Relaxed structures from a DFT study of interstitial H near the interface of amorphous HfO2 on amorphous InGaZn4O7

They can include metastable forms and reference structures, such as a clean host or a free molecule. Learned potentials proposed many of the starting structures, and made any amorphous part.

A periodic cell (Ga11HHf40In11O157Zn44, charge -1), relaxed in r2SCAN:
264
Lattice="11 0 0 0 11 0 0 0 26.5684" pbc="T T T"
O 4.404 8.575 0.127
H 8.877 3.443 0.423
O 10.935 7.081 0.562
O 2.965 6.441 0.661
In 1.502 2.507 0.833
O 9.733 9.486 0.891
O 6.762 8.965 0.966
Zn 0.158 10.796 1.07
Zn 7.328 7.1 1.153
O 6.208 5.501 1.333
O 1.881 9.953 1.432
Zn 5.882 1.793 1.458
O 1.271 4.468 1.483
Zn 2.897 8.353 1.457
O 5.143 10.981 1.496
In 8.001 10.514 1.602
Ga 9.138 2.689 1.783
O 10.762 1.671 1.952
Zn 4.448 5.967 1.975
Zn 3.309 0.057 2.189
O 7.779 1.488 2.184
Zn 10.149 7.902 2.2
O 2.537 1.827 2.525
O 5.317 3.26 2.57
Zn 5.532 9.181 2.571
Zn 6.881 4.34 2.802
O 8.407 7.261 2.812
O 4.275 7.77 2.856
O 8.833 4.027 2.994
Zn 1.453 5.196 3.23
O 3.446 5.417 3.617
O 7.074 10.015 3.592
Zn 0.782 1.981 3.669
O 0.097 6.516 3.659
In 3.675 3.198 3.762
O 10.265 9.156 3.913
O 4.081 10.487 3.981
In 8.998 5.742 4.188
Zn 5.812 0.285 4.405
O 1.683 3.574 4.446
Zn 8.22 8.768 4.542
Ga 3.655 7.04 4.588
O 2.226 8.317 4.56
O 6.991 4.962 4.681
Ga 0.432 7.955 4.772
Zn 10.23 10.879 4.753
O 5.012 2.082 5.04
O 1.373 0.159 5.067
O 10.411 1.739 5.069
Ga 2.799 9.997 5.162
Zn 6.341 3.398 5.512
O 8.262 7.239 5.719
O 5.054 7.418 5.717
O 10.036 5.008 5.916
Zn 1.051 4.706 5.974
O 8.84 10.343 6.08
Zn 9.582 3.121 6.168
Zn 6.509 6.189 6.164
O 2.379 6.112 6.306
O 5.994 10.89 6.4
Ga 1 1.397 6.46
O 0.1 7.964 6.576
O 7.759 2.451 6.738
Zn 4.591 1.314 6.764
Zn 5.373 9.02 6.751
Ga 7.697 0.527 6.918
O 5.324 4.526 6.928
O 3.339 9.488 6.897
O 0.544 3.098 7.05
O 2.749 1.165 7.335
In 9.473 6.607 7.355
Zn 10.199 9.593 7.357
Zn 3.683 5.314 7.52
Zn 2.017 7.703 7.545
O 0.048 0.341 7.68
O 7.618 5.553 8.001
In 6.569 3.669 8.433
O 6.353 8.376 8.36
Ga 2.637 10.535 8.406
O 5.197 2.04 8.493
O 7.712 0.303 8.737
Zn 0.652 3.941 8.795
O 10.686 5.625 8.78
O 9.411 8.426 8.759
O 1.464 9.141 8.813
O 3.502 6.937 8.879
O 2.619 4.196 8.955
Zn 3.277 2.374 9.177
Ga 0.222 0.983 9.392
Zn 4.625 8.416 9.447
Zn 5.75 0.566 9.589
In 6.724 6.493 9.627
O 4.176 10.306 9.568
O 2.021 0.826 9.819
O 10.628 2.631 9.838
In 7.716 9.379 9.793
O 5.358 4.92 10.069
In 10.969 8.991 10.292
Zn 8.289 1.376 10.415
O 7.365 3.132 10.413
O 10.119 10.92 10.383
In 3.312 5.546 10.48
Ga 10.272 5.969 10.505
O 8.418 6.15 10.908
O 6.036 8.033 10.867
O 4.054 2.128 11.036
O 6.896 0.018 11.078
O 0.527 7.17 11.104
Zn 5.566 3.357 11.365
In 3.329 0.02 11.5
O 8.932 8.901 11.502
Zn 8.414 4.285 11.633
O 10.415 4.582 11.74
Zn 10.758 2.644 11.782
O 1.597 9.826 11.925
O 2.282 4.623 12.102
O 3.707 6.913 12.127
Zn 2.063 7.984 12.187
Zn 9.433 10.65 12.242
O 9.074 1.612 12.303
Zn 2.731 2.691 12.393
Zn 8.299 7.425 12.559
Ga 5.165 7.974 12.584
O 4.704 9.766 12.586
Zn 6.385 10.792 12.927
O 1.009 1.844 12.979
Zn 0.582 5.453 13.08
O 5.139 4.019 13.174
O 6.545 7.036 13.42
O 3.698 0.959 13.455
O 8.178 4.113 13.562
Zn 3.486 5.132 13.631
Zn 1.06 10.88 13.686
O 6.535 1.622 13.785
O 1.392 7.128 13.787
Ga 8.265 2.281 13.872
O 9.542 6.679 13.889
O 10.219 9.982 13.875
Zn 6.481 5.096 13.969
Zn 10.749 8.131 14.328
O 7.168 9.592 14.268
O 2.945 3.22 14.4
O 10.934 4.279 14.641
Zn 4.076 10.277 14.586
Hf 4.797 2.242 14.676
O 4.521 8.217 14.718
O 2.188 9.731 14.885
Hf 1.132 2.698 14.992
O 9.319 1.53 15.182
Hf 9.276 5.26 15.336
Hf 2.586 7.721 15.424
Hf 8.744 10.33 15.361
O 3.109 5.763 15.453
Hf 6.508 7.842 15.528
O 0.981 0.859 15.605
O 7.26 5.889 15.611
O 4.763 0.688 16.014
O 5.1 3.764 16.044
O 8.466 8.346 16.103
O 8.2 3.752 16.23
O 0.649 7.95 16.158
O 7.531 0.464 16.529
O 10.241 9.998 16.622
O 1.84 3.309 16.817
Hf 1.306 10.269 16.864
O 5.382 6.562 17.017
O 5.876 9.098 17.005
Hf 3.391 4.631 17.135
O 9.818 6.02 17.118
Hf 8.735 2.057 17.228
O 2.902 8.762 17.196
Hf 6.606 4.7 17.378
Hf 10.09 8.024 17.455
Hf 5.846 0.064 17.66
O 1.952 0.679 18.084
O 10.257 3.503 18.06
Hf 4.473 7.907 18.197
O 10.163 1.016 18.29
O 7.244 2.846 18.331
O 2.983 6.216 18.337
Hf 0.911 2.286 18.516
O 4.893 4.253 18.507
O 0.325 9.368 18.643
O 7.692 5.788 18.744
O 8.745 8.632 18.909
O 7.505 0.269 18.993
O 4.737 9.861 18.964
O 5.088 1.467 19.202
O 2.322 3.779 19.227
Hf 9.575 5.089 19.195
O 0.289 6.811 19.327
Hf 9.367 10.574 19.561
O 5.636 7.395 19.835
Hf 4.194 3.2 20.091
Hf 1.839 5.637 20.113
Hf 7.218 1.958 20.324
Hf 7.666 7.657 20.305
O 8.662 3.608 20.371
Hf 1.066 8.73 20.372
O 0.64 1.964 20.512
O 2.746 7.534 20.644
O 2.397 10.27 20.563
Hf 4.357 10.937 20.558
O 10.953 4.638 20.744
O 8.999 1.09 20.832
O 8.979 6.366 20.956
O 10.882 10.302 21.049
O 5.904 3.387 21.102
O 3.34 1.634 21.188
O 3.583 4.973 21.203
O 8.358 9.473 21.271
O 6.169 0.478 21.417
Hf 10.021 2.711 21.574
Hf 4.694 7.331 21.676
Hf 1.587 0.677 21.84
O 4.708 9.404 21.886
O 10.966 7.944 22.064
O 6.712 7.947 22.168
O 1.408 5.893 22.331
Hf 10.206 5.859 22.511
O 7.862 2.492 22.629
O 5.752 5.842 22.647
Hf 6.585 10.001 22.718
Hf 9.9 9.817 22.847
O 10.848 1.114 22.921
O 1.739 3.212 22.933
Hf 6.561 4.03 22.974
O 1.637 9.685 23.021
O 10.294 3.905 23.215
Hf 2.963 4.63 23.152
O 3.583 7.259 23.374
O 8.28 5.446 23.472
Hf 1.551 7.671 23.464
O 8.292 10.838 23.521
O 4.634 3.434 23.612
O 2.351 0.959 23.792
O 8.859 8.211 23.776
Hf 7.118 7.042 24.111
O 5.747 0.549 24.203
Hf 0.572 2.414 24.472
O 10.966 6.688 24.492
O 6.063 8.85 24.508
Hf 7.772 1.446 24.632
O 10.774 9.656 24.749
Hf 4.092 1.839 24.846
O 7.179 3.505 24.939
O 2.476 5.637 24.862
O 9.58 2.009 25.044
Zn 9.159 4.046 24.99
Hf 1.852 10.387 25.028
O 5.612 6.061 25.264
O 2.139 8.36 25.296
Hf 3.927 7.117 25.478
O 2.444 2.869 25.577
O 0.067 4.054 25.714
Hf 9.853 8.082 25.663
O 3.687 10.976 25.733
O 8.171 7.023 25.937
O 0.839 0.857 26.058
Hf 5.579 10.141 26.082
O 7.343 0.288 26.258
Zn 5.963 4.351 26.289
O 5.138 2.555 26.367
Hf 1.107 5.632 26.409

A periodic cell (Ga11HHf40In11O157Zn44, net moment 1 μB), relaxed in r2SCAN:
264
Lattice="11 0 0 0 11 0 0 0 26.5684" pbc="T T T"
O 4.408 8.622 0.136
O 2.957 6.495 0.646
O 10.947 7.11 0.554
In 1.496 2.538 0.829
O 9.728 9.479 0.836
O 6.798 8.994 0.911
Zn 0.139 10.814 1.044
Zn 7.332 7.119 1.096
O 6.165 5.562 1.301
Zn 5.882 1.813 1.428
Zn 2.854 8.384 1.419
O 1.323 4.498 1.466
O 1.848 9.978 1.477
O 5.16 10.992 1.515
In 8.015 10.54 1.593
O 10.861 1.671 1.979
Zn 4.411 6.013 1.952
Zn 3.315 0.066 2.151
Zn 10.164 7.916 2.177
O 7.758 1.501 2.282
O 2.615 1.865 2.478
Zn 5.536 9.16 2.471
O 5.367 3.271 2.567
Ga 9.279 2.401 2.745
O 8.879 4.163 2.652
Zn 6.901 4.387 2.692
O 8.41 7.25 2.776
O 4.245 7.816 2.848
H 9.739 10.947 2.874
Zn 1.474 5.169 3.223
O 3.451 5.436 3.616
O 7.032 9.96 3.578
Zn 0.964 1.85 3.706
In 3.722 3.217 3.746
O 0.109 6.474 3.665
O 10.232 9.065 3.955
O 3.966 10.585 4.005
In 9.034 5.705 4.127
Zn 5.767 0.228 4.38
O 1.71 3.527 4.448
Zn 8.158 8.635 4.403
O 9.936 1.917 4.492
O 7.075 4.883 4.62
Ga 3.651 7.082 4.558
O 2.192 8.342 4.569
Zn 10.024 10.934 4.576
Ga 0.425 7.894 4.805
O 5.022 2.06 5.024
O 1.227 0.29 5.063
Ga 2.708 10.039 5.16
Zn 6.354 3.365 5.472
O 8.255 7.195 5.673
O 5.048 7.393 5.704
Zn 1.026 4.677 5.931
O 10.028 4.962 5.874
Zn 9.542 3.07 6.106
Zn 6.514 6.142 6.104
O 8.924 10.462 6.088
O 2.332 6.079 6.305
O 6.008 10.851 6.377
Ga 1.155 1.333 6.62
O 0.085 7.928 6.6
O 7.751 2.437 6.734
Zn 5.348 8.995 6.747
Zn 4.659 1.299 6.759
Ga 7.684 0.52 6.931
O 0.43 2.976 6.924
O 5.337 4.508 6.872
O 3.289 9.511 6.87
In 9.45 6.578 7.334
Zn 10.178 9.576 7.337
O 2.834 1.142 7.38
Zn 3.691 5.292 7.47
Zn 1.974 7.636 7.581
O 0.136 0.265 7.724
O 7.613 5.535 7.971
O 6.34 8.351 8.343
In 6.572 3.659 8.414
O 5.224 2.02 8.49
Ga 2.656 10.466 8.453
O 7.705 0.278 8.742
Zn 0.636 3.884 8.712
O 10.678 5.57 8.732
O 9.393 8.406 8.737
O 3.506 6.894 8.845
O 2.597 4.146 8.884
O 1.492 9.069 8.863
Zn 3.313 2.361 9.199
Ga 0.244 0.93 9.446
Zn 4.626 8.369 9.452
Zn 5.745 0.555 9.619
In 6.724 6.468 9.608
O 4.198 10.264 9.578
O 2.048 0.785 9.828
O 10.668 2.599 9.809
In 7.701 9.352 9.794
O 5.346 4.892 10.025
In 10.944 8.945 10.298
Zn 8.275 1.36 10.42
O 7.369 3.123 10.398
In 3.292 5.51 10.444
O 10.107 10.884 10.387
Ga 10.277 5.918 10.466
O 8.425 6.125 10.874
O 6.046 8.006 10.856
O 4.079 2.104 11.03
O 0.532 7.115 11.073
O 6.904 10.995 11.088
Zn 5.578 3.356 11.361
O 8.935 8.87 11.491
In 3.328 10.99 11.518
Zn 8.409 4.272 11.632
O 10.411 4.555 11.722
Zn 10.764 2.632 11.77
O 1.585 9.802 11.919
O 2.283 4.598 12.067
O 3.71 6.895 12.089
Zn 2.064 7.962 12.165
Zn 9.412 10.629 12.244
O 9.079 1.603 12.291
Zn 2.744 2.672 12.386
Zn 8.3 7.392 12.543
Ga 5.163 7.954 12.578
O 4.711 9.747 12.577
Zn 6.378 10.787 12.938
O 1.018 1.828 12.961
Zn 0.561 5.457 13.062
O 5.14 4.02 13.157
O 3.711 0.948 13.448
O 6.548 7.029 13.413
O 8.175 4.109 13.556
Zn 3.48 5.131 13.601
Zn 1.048 10.869 13.68
O 6.538 1.622 13.776
O 1.392 7.123 13.771
Ga 8.27 2.278 13.864
O 9.552 6.667 13.87
O 10.21 9.975 13.872
Zn 6.477 5.09 13.975
Zn 10.748 8.126 14.325
O 7.168 9.592 14.273
O 2.949 3.216 14.383
O 10.932 4.274 14.624
Zn 4.077 10.271 14.592
Hf 4.802 2.244 14.669
O 4.521 8.214 14.709
O 2.186 9.729 14.873
Hf 1.135 2.698 14.976
O 9.322 1.532 15.177
Hf 9.28 5.262 15.333
O 3.112 5.762 15.426
Hf 2.582 7.72 15.415
Hf 8.746 10.329 15.366
Hf 6.511 7.849 15.523
O 0.985 0.861 15.591
O 7.265 5.897 15.605
O 4.76 0.695 16.01
O 5.105 3.773 16.028
O 8.471 8.349 16.107
O 8.199 3.759 16.222
O 0.648 7.946 16.151
O 7.531 0.471 16.528
O 10.251 10.003 16.619
O 1.837 3.317 16.801
Hf 1.313 10.281 16.858
O 5.38 6.574 17.008
O 5.874 9.109 17.001
Hf 3.39 4.639 17.111
O 9.818 6.027 17.112
Hf 8.732 2.068 17.22
O 2.905 8.779 17.182
Hf 6.605 4.718 17.37
Hf 10.102 8.032 17.461
Hf 5.844 0.076 17.655
O 1.948 0.699 18.076
O 10.252 3.517 18.058
Hf 4.471 7.927 18.186
O 10.16 1.032 18.287
O 7.245 2.868 18.326
O 2.973 6.23 18.307
Hf 0.911 2.306 18.508
O 4.889 4.271 18.492
O 0.338 9.387 18.641
O 7.688 5.814 18.733
O 8.752 8.665 18.911
O 7.501 0.295 18.992
O 4.734 9.882 18.963
O 5.09 1.492 19.2
O 2.317 3.8 19.215
Hf 9.57 5.111 19.178
O 0.278 6.832 19.306
Hf 9.363 10.605 19.56
O 5.636 7.418 19.825
Hf 4.189 3.231 20.082
Hf 1.843 5.671 20.078
Hf 7.21 1.988 20.31
Hf 7.661 7.686 20.29
O 8.651 3.637 20.375
Hf 1.072 8.773 20.372
O 0.631 1.994 20.51
O 2.755 7.569 20.604
O 2.395 10.312 20.559
Hf 4.356 10.97 20.553
O 10.947 4.67 20.734
O 8.986 1.12 20.84
O 8.98 6.4 20.934
O 10.878 10.342 21.048
O 5.899 3.414 21.102
O 3.335 1.669 21.182
O 3.576 5.002 21.186
O 8.348 9.515 21.279
O 6.165 0.517 21.424
Hf 10.014 2.74 21.564
Hf 4.689 7.372 21.663
Hf 1.583 0.717 21.837
O 4.711 9.441 21.884
O 10.956 7.983 22.058
O 6.708 7.981 22.156
O 1.408 5.941 22.308
Hf 10.222 5.894 22.464
O 5.746 5.878 22.636
O 7.861 2.533 22.664
Hf 6.595 10.035 22.708
Hf 9.886 9.867 22.842
O 10.84 1.15 22.943
O 1.734 3.252 22.943
Hf 6.547 4.064 22.966
O 1.643 9.723 23.003
Hf 2.957 4.676 23.136
O 10.304 3.94 23.201
O 8.28 5.484 23.438
O 3.571 7.295 23.357
Hf 1.539 7.712 23.46
O 4.628 3.478 23.619
O 8.284 10.885 23.554
O 2.363 0.996 23.782
O 8.836 8.265 23.776
Hf 7.11 7.073 24.088
O 5.733 0.595 24.23
Hf 0.543 2.471 24.48
O 10.964 6.719 24.477
O 6.053 8.889 24.502
Hf 7.765 1.507 24.651
O 10.783 9.672 24.728
Hf 4.069 1.88 24.84
Zn 9.143 4.143 24.897
O 2.469 5.683 24.852
O 7.183 3.575 24.969
Hf 1.842 10.433 25.002
O 9.55 2.099 25.105
O 5.598 6.113 25.245
O 2.149 8.414 25.286
Hf 3.92 7.173 25.463
O 2.405 2.92 25.566
Hf 9.848 8.099 25.64
O 10.994 4.109 25.738
O 3.669 0.025 25.758
O 8.184 7.001 25.906
O 0.821 0.886 26.048
Hf 5.573 10.192 26.058
O 7.301 0.39 26.315
Zn 5.907 4.402 26.258
O 5.103 2.607 26.372
Hf 1.097 5.654 26.394

A periodic cell (Ga11HHf40In11O157Zn44, charge +1), relaxed in r2SCAN:
264
Lattice="11 0 0 0 11 0 0 0 26.5684" pbc="T T T"
O 4.365 8.602 0.122
In 2.473 2.628 0.543
O 2.925 6.473 0.631
O 10.951 7.115 0.575
Zn 0.181 10.782 0.7
O 6.755 8.975 0.903
O 9.677 9.532 0.893
Zn 7.34 7.1 1.122
Zn 5.832 1.72 1.34
O 1.489 4.327 1.297
O 6.149 5.544 1.311
Zn 2.801 8.348 1.412
O 1.785 9.932 1.46
In 7.946 10.509 1.632
O 5.081 10.923 1.559
Zn 4.407 6.045 1.957
O 10.588 1.112 2.208
Zn 10.162 7.975 2.182
Zn 3.245 10.956 2.217
O 2.613 1.821 2.444
O 5.337 3.212 2.44
Zn 5.511 9.099 2.532
O 7.635 1.356 2.561
H 10.45 0.296 2.723
O 8.874 4.044 2.69
Zn 6.868 4.334 2.684
O 8.446 7.232 2.757
O 4.173 7.801 2.861
Ga 9.114 2.291 2.999
Zn 1.48 5.12 3.053
Zn 0.988 1.872 3.623
O 3.455 5.394 3.577
O 0.153 6.465 3.609
O 7.018 9.872 3.587
In 3.755 3.212 3.742
O 10.268 9.193 3.93
O 3.984 10.617 4.046
In 9.034 5.7 4.097
Zn 5.824 0.269 4.314
O 1.698 3.533 4.355
Zn 8.234 8.73 4.537
O 9.992 1.876 4.607
O 7.066 4.874 4.582
Ga 3.584 7.015 4.617
O 2.186 8.368 4.57
Ga 0.412 7.924 4.735
Zn 10.236 10.914 4.938
O 5.059 2.096 5.003
O 1.282 0.328 5.068
Ga 2.741 10.03 5.191
Zn 6.408 3.369 5.517
O 8.272 7.175 5.659
O 5.052 7.391 5.672
Zn 1.054 4.729 5.833
O 10.051 4.974 5.836
Zn 6.519 6.15 6.073
O 8.881 10.316 6.147
Zn 9.595 3.097 6.184
O 2.419 6.104 6.202
O 6.025 10.86 6.335
O 0.102 7.914 6.547
Ga 1.213 1.407 6.616
Zn 4.699 1.304 6.736
O 7.796 2.416 6.734
Zn 5.384 8.992 6.705
Ga 7.697 0.491 6.939
O 0.528 3.064 6.905
O 5.36 4.522 6.87
O 3.302 9.476 6.894
In 9.468 6.583 7.318
O 2.874 1.126 7.356
Zn 10.293 9.552 7.434
Zn 3.714 5.319 7.473
Zn 1.999 7.692 7.525
O 0.042 0.397 7.639
O 7.641 5.525 7.963
O 6.354 8.357 8.318
In 6.573 3.673 8.434
O 5.236 2.025 8.479
Ga 2.672 10.48 8.455
O 7.689 0.283 8.75
Zn 0.682 3.923 8.712
O 10.705 5.591 8.71
O 1.365 9.173 8.746
O 3.467 6.936 8.821
O 9.409 8.387 8.761
O 2.642 4.176 8.871
Zn 3.332 2.378 9.193
Ga 0.232 0.962 9.403
Zn 4.651 8.373 9.423
Zn 5.743 0.564 9.63
In 6.761 6.485 9.589
O 4.189 10.262 9.588
O 2.041 0.808 9.79
O 10.699 2.639 9.793
In 7.718 9.365 9.795
O 5.359 4.924 10.016
In 10.957 8.979 10.339
Zn 8.268 1.367 10.432
O 7.369 3.136 10.405
In 3.302 5.543 10.441
Ga 10.302 5.943 10.445
O 10.104 10.92 10.364
O 6.074 8.029 10.832
O 8.451 6.149 10.862
O 4.086 2.113 11.023
O 0.574 7.131 11.038
O 6.905 0.005 11.098
Zn 5.579 3.381 11.368
In 3.332 0.01 11.523
O 8.961 8.904 11.499
Zn 8.433 4.292 11.617
O 10.432 4.576 11.703
Zn 10.78 2.649 11.755
O 1.586 9.813 11.89
O 2.304 4.619 12.066
O 3.73 6.931 12.059
Zn 2.083 7.976 12.155
O 9.09 1.626 12.288
Zn 9.427 10.662 12.254
Zn 2.75 2.688 12.383
Zn 8.321 7.412 12.529
Ga 5.185 7.979 12.553
O 4.722 9.767 12.574
O 1.024 1.831 12.956
Zn 6.388 10.807 12.953
Zn 0.572 5.465 13.054
O 5.143 4.039 13.164
O 6.568 7.06 13.393
O 3.715 0.963 13.452
O 8.18 4.126 13.537
Zn 3.474 5.125 13.632
Zn 1.048 10.892 13.69
O 6.538 1.643 13.784
O 1.405 7.132 13.75
Ga 8.271 2.295 13.859
Zn 6.485 5.123 13.945
O 9.565 6.682 13.854
O 10.222 9.99 13.884
Zn 10.757 8.134 14.327
O 7.183 9.614 14.292
O 2.951 3.227 14.372
O 10.932 4.277 14.609
Zn 4.085 10.286 14.59
Hf 4.803 2.263 14.684
O 4.537 8.227 14.702
O 2.186 9.751 14.862
Hf 1.138 2.707 14.973
O 9.318 1.539 15.173
Hf 9.273 5.267 15.301
Hf 2.597 7.733 15.385
Hf 8.768 10.328 15.397
O 3.099 5.774 15.459
Hf 6.53 7.873 15.514
O 0.977 0.882 15.625
O 7.255 5.914 15.587
O 4.768 0.701 16.012
O 5.083 3.784 16.055
O 0.662 7.937 16.138
O 8.483 8.352 16.121
O 8.179 3.771 16.198
O 7.55 0.467 16.564
O 10.272 9.986 16.658
O 1.845 3.331 16.791
Hf 1.329 10.263 16.861
O 5.379 6.571 17.011
O 5.891 9.111 17.017
O 9.797 6.014 17.079
Hf 8.74 2.093 17.198
Hf 3.377 4.675 17.162
O 2.932 8.769 17.151
Hf 6.598 4.737 17.355
Hf 10.138 7.998 17.479
Hf 5.84 0.081 17.663
O 1.952 0.674 18.098
O 10.238 3.514 18.05
Hf 4.488 7.938 18.174
O 10.134 1.021 18.285
O 7.253 2.873 18.317
O 2.987 6.262 18.408
Hf 0.907 2.291 18.465
O 4.896 4.3 18.513
O 0.445 9.291 18.637
O 7.692 5.845 18.736
O 7.466 0.266 19.035
O 8.8 8.658 18.951
O 4.703 9.897 18.971
O 5.113 1.502 19.213
O 2.302 3.812 19.188
Hf 9.58 5.121 19.163
O 0.198 6.699 19.246
Hf 9.326 10.625 19.582
O 5.608 7.426 19.849
Hf 4.18 3.256 20.091
Hf 1.797 5.635 20.129
Hf 7.195 2.002 20.281
Hf 7.654 7.662 20.278
O 0.566 1.971 20.445
O 8.635 3.634 20.401
Hf 1.081 8.819 20.431
Hf 4.364 10.992 20.57
O 2.405 10.32 20.659
O 10.91 4.65 20.766
O 2.658 7.512 20.8
O 8.954 1.141 20.875
O 8.924 6.365 20.977
O 10.848 10.354 21.045
O 3.316 1.7 21.122
O 5.912 3.432 21.104
O 3.461 4.851 21.299
O 8.346 9.533 21.317
O 6.162 0.549 21.459
Hf 10.016 2.764 21.557
Hf 4.691 7.381 21.705
Hf 1.542 0.804 21.82
O 4.764 9.444 21.875
O 10.958 7.892 22.019
O 6.736 7.959 22.17
O 1.348 5.793 22.394
Hf 10.154 5.895 22.506
O 1.475 2.963 22.732
O 5.736 5.893 22.662
Hf 6.673 10.014 22.659
O 7.844 2.546 22.782
Hf 9.965 9.875 22.904
O 10.812 1.055 23.048
Hf 6.486 4.067 22.972
O 1.374 9.671 23.02
O 10.202 3.923 23.24
Hf 2.715 4.385 23.204
O 3.619 7.442 23.41
Hf 1.573 7.615 23.416
O 4.578 3.425 23.527
O 8.228 5.463 23.527
O 2.644 0.768 23.6
O 8.309 10.856 23.632
O 8.894 8.249 23.792
Hf 7.094 7.096 24.123
O 5.767 0.612 24.228
Hf 0.342 2.517 24.544
O 10.966 6.764 24.492
O 6.12 8.938 24.512
Hf 7.748 1.505 24.645
Hf 4.131 1.726 24.599
O 2.413 5.725 24.787
O 10.73 9.817 24.928
Hf 1.842 10.411 24.927
Zn 8.993 4.2 24.962
O 2.345 3.087 25.065
O 6.996 3.508 25.052
O 9.472 2.102 25.291
O 5.585 6.121 25.268
O 2.114 8.432 25.254
Hf 3.889 7.15 25.456
O 10.855 4.22 25.694
Hf 9.851 8.111 25.667
O 3.664 0.027 25.768
O 8.184 7.019 25.931
O 1.035 1.057 26.03
Hf 5.531 10.148 26.101
Zn 5.762 4.384 26.3
O 4.587 2.656 26.431
Hf 1.054 5.649 26.358
O 7.11 0.581 26.464
